Relaxed surfaces of AlPBe2Se2 (P63mc)

Miller indices refer to the conventional cell with roughly a = 11.1 Å, c = 6.1 Å. A slab's termination, or an adsorbate's site, needn't be the most stable one. Unless it was free, the lattice is the bulk crystal's, which may come from another functional.

A (10-10) slab (12 Al, 24 Be, 12 P and 24 Se atoms), relaxed in r2SCAN:
72
Lattice="6.1275 0 0 0 11.1808 0 0 0 31.4073" pbc="T T F"
P 2.318 5.59 6.809
Se 2.303 1.768 6.993
Se 2.303 9.413 6.993
Be 0.414 5.59 7.548
Be 0.291 1.869 7.623
Be 0.291 9.312 7.623
Se 5.329 0 8.046
Al 2.932 3.822 8.143
Al 2.932 7.359 8.143
Be 2.971 0 8.165
Se 5.456 3.747 8.164
Se 5.456 7.434 8.164
Se 2.416 0 10.353
Al 6.101 0 10.449
P 2.27 3.612 10.375
Be 0.124 3.672 10.407
Be 0.124 7.509 10.407
P 2.27 7.569 10.375
P 5.317 1.985 11.33
Al 3.024 5.59 11.285
P 5.317 9.196 11.33
Be 3.159 1.935 11.356
Se 5.477 5.59 11.415
Be 3.159 9.246 11.356
Al 6.098 1.773 13.5
Al 6.098 9.408 13.5
Se 2.415 1.866 13.553
Be 0 5.59 13.558
Se 2.272 5.59 13.64
Se 2.415 9.315 13.553
Be 3.057 3.723 14.625
Be 3.057 7.457 14.625
Be 3.169 0 14.706
Se 5.334 3.802 14.672
Se 5.334 7.379 14.672
P 5.322 0 14.763
P 2.258 0 16.644
Be 0.105 0 16.701
Se 2.27 3.802 16.735
Se 2.27 7.379 16.735
Be 6.121 3.723 16.782
Be 6.121 7.457 16.782
Be 3.064 5.59 17.85
Se 5.336 5.59 17.767
Al 3.035 1.773 17.907
Se 5.479 1.866 17.854
Se 5.479 9.315 17.854
Al 3.035 9.408 17.907
Se 2.414 5.59 19.992
Be 0.096 1.935 20.051
P 2.253 1.985 20.077
Al 6.088 5.59 20.122
Be 0.096 9.246 20.051
P 2.253 9.196 20.077
Al 3.037 0 20.959
P 5.334 3.612 21.032
Be 3.188 3.672 21.001
Be 3.188 7.509 21.001
P 5.334 7.569 21.032
Se 5.479 0 21.054
Be 6.035 0 23.242
Se 2.392 3.747 23.243
Se 2.392 7.434 23.243
Al 5.996 3.822 23.264
Al 5.996 7.359 23.264
Se 2.266 0 23.361
Be 3.355 1.869 23.785
Be 3.355 9.312 23.785
Be 3.478 5.59 23.86
Se 5.367 1.768 24.414
Se 5.367 9.413 24.414
P 5.382 5.59 24.598

A (11-20) slab (12 Al, 24 Be, 12 P and 24 Se atoms), relaxed in r2SCAN:
72
Lattice="6.1275 0 0 0 19.3657 0 0 0 23.4741" pbc="T T F"
P 5.323 5.223 6.83
P 2.26 14.143 6.83
Se 2.427 7.505 7.032
Se 5.491 11.861 7.032
Se 2.259 1.102 7.062
Se 5.322 18.264 7.062
Be 3.396 5.627 7.507
Al 0.12 7.194 7.456
Al 3.183 12.171 7.456
Be 0.332 13.739 7.507
Be 0.208 0.71 7.577
Be 3.272 18.655 7.577
Be 3.017 2.112 8.89
Al 6.05 4.414 8.865
Be 3.156 8.65 8.861
P 5.318 8.753 8.869
P 2.254 10.613 8.869
Be 0.092 10.715 8.861
Al 2.986 14.952 8.865
Be 6.081 17.254 8.89
Se 5.314 2.056 8.969
Se 2.394 4.273 8.961
Se 5.458 15.093 8.961
Se 2.251 17.31 8.969
Al 6.075 7.499 10.693
Al 3.011 11.867 10.693
Se 2.25 1.032 10.752
Se 2.401 7.532 10.781
Se 5.465 11.833 10.781
Se 5.313 18.334 10.752
Be 6.099 1.082 10.856
Be 3.166 5.339 10.903
P 5.324 5.312 10.89
Be 0.102 14.026 10.903
P 2.26 14.053 10.89
Be 3.035 18.283 10.856
Be 0.102 4.343 12.571
P 2.26 4.37 12.584
Be 3.035 8.6 12.618
Be 6.099 10.765 12.618
Be 3.166 15.022 12.571
P 5.324 14.995 12.584
Se 5.465 2.15 12.693
Se 5.313 8.651 12.722
Se 2.25 10.715 12.722
Se 2.401 17.215 12.693
Al 3.011 2.184 12.781
Al 6.075 17.182 12.781
Se 5.458 5.41 14.513
Se 2.251 7.627 14.506
Se 5.314 11.738 14.506
Se 2.394 13.956 14.513
P 2.254 0.93 14.605
Be 0.092 1.032 14.613
Al 2.986 5.269 14.609
Be 6.081 7.571 14.584
Be 3.017 11.795 14.584
Al 6.05 14.096 14.609
Be 3.156 18.333 14.613
P 5.318 18.435 14.605
Be 3.272 8.972 15.897
Be 0.208 10.393 15.897
Al 3.183 2.488 16.018
Be 0.332 4.056 15.967
Be 3.396 15.31 15.967
Al 0.12 16.877 16.018
Se 5.491 2.178 16.442
Se 5.322 8.581 16.412
Se 2.259 10.785 16.412
Se 2.427 17.188 16.442
P 2.26 4.46 16.644
P 5.323 14.906 16.644

A (21-30) slab (18 Al, 36 Be, 18 P and 36 Se atoms), relaxed in r2SCAN:
108
Lattice="6.1275 0 0 0 29.5816 0 0 0 24.2436" pbc="T T F"
Se 2.44 9.132 6.996
Se 2.258 19.142 6.967
Se 2.461 28.964 7.028
P 5.332 6.867 7.233
Se 5.491 16.863 7.359
P 5.299 26.538 7.351
Al 0.145 8.917 7.482
Al 0.229 28.459 7.543
Be 0.218 18.81 7.587
Be 3.401 7.386 7.825
Be 3.376 27.111 7.864
P 2.307 12.606 7.972
Al 3.255 17.24 7.953
Se 2.252 22.492 8.1
Se 2.296 2.845 8.22
Be 3.114 10.714 8.514
Se 5.293 20.482 8.549
P 5.305 10.701 8.577
Be 0.381 12.433 8.614
Be 2.978 0.8 8.669
Se 5.324 0.753 8.736
Be 2.944 20.472 8.664
Be 0.233 22.392 8.747
Be 0.28 2.649 8.797
Be 0.06 26.102 9.254
P 2.234 26.112 9.339
Al 6.063 6.447 9.376
Se 2.403 6.303 9.499
Be 0.061 16.204 9.516
Al 3.008 13.96 9.611
P 2.211 16.186 9.631
Be 3.024 4.162 9.843
Se 5.473 14.058 9.849
Se 5.323 4.136 9.929
Al 2.971 23.973 9.887
Se 5.44 23.969 9.893
Al 6.081 9.79 10.597
Se 2.25 0.103 10.718
Se 2.403 9.86 10.669
Se 2.375 19.702 10.708
Be 6.097 0.014 10.783
Al 6.053 19.677 10.836
P 5.283 17.505 10.979
Be 3.121 17.513 11.083
Al 2.989 27.385 11.135
Se 5.443 27.465 11.091
Be 3.166 7.735 11.202
P 5.325 7.685 11.207
Se 2.255 3.467 11.871
Se 2.259 13.345 11.943
Be 6.114 13.367 11.883
P 2.223 23.109 11.922
Be 6.102 3.545 11.976
Be 0.066 23.175 11.953
Se 5.323 1.446 12.301
Be 3.038 11.246 12.267
Be 3.13 21.198 12.29
P 5.287 21.264 12.321
Be 3.05 1.424 12.36
Se 5.318 11.324 12.373
Be 0.102 7.056 13.042
P 2.261 7.106 13.037
Al 6.053 16.988 13.108
Se 2.379 16.908 13.153
Be 0.058 26.859 13.161
P 2.219 26.868 13.264
Al 2.989 24.695 13.407
Se 5.314 14.688 13.526
Be 3.033 14.777 13.46
Se 5.439 24.67 13.535
Se 5.466 4.931 13.575
Al 3.017 5.001 13.646
Se 2.259 10.655 14.315
Se 2.41 0.732 14.395
Be 6.087 10.628 14.401
Se 2.376 20.403 14.351
Al 6.035 20.4 14.357
Al 6.071 0.831 14.633
P 5.275 28.186 14.613
Se 5.467 8.488 14.744
Be 3.125 28.169 14.728
Al 2.999 8.344 14.868
P 5.298 18.26 14.904
Be 3.124 18.27 14.99
Be 3.344 12.142 15.446
Se 2.261 14.038 15.507
Be 3.296 21.98 15.496
Be 3.445 2.358 15.629
Be 6.041 13.991 15.575
Be 6.008 23.9 15.58
Be 0.05 4.077 15.729
P 2.241 4.09 15.667
Se 2.229 23.89 15.694
Se 5.359 11.946 16.023
Se 5.316 21.88 16.143
P 5.371 2.185 16.271
Al 0.192 27.132 16.29
Be 0.337 7.404 16.419
Be 0.312 17.261 16.38
Al 3.293 15.913 16.701
Be 3.281 25.562 16.657
Al 3.209 5.873 16.762
P 2.235 17.834 16.892
Se 2.427 27.509 16.885
P 2.268 7.924 17.011
Se 5.504 5.659 17.247
Se 5.524 15.408 17.215
Se 5.321 25.231 17.276
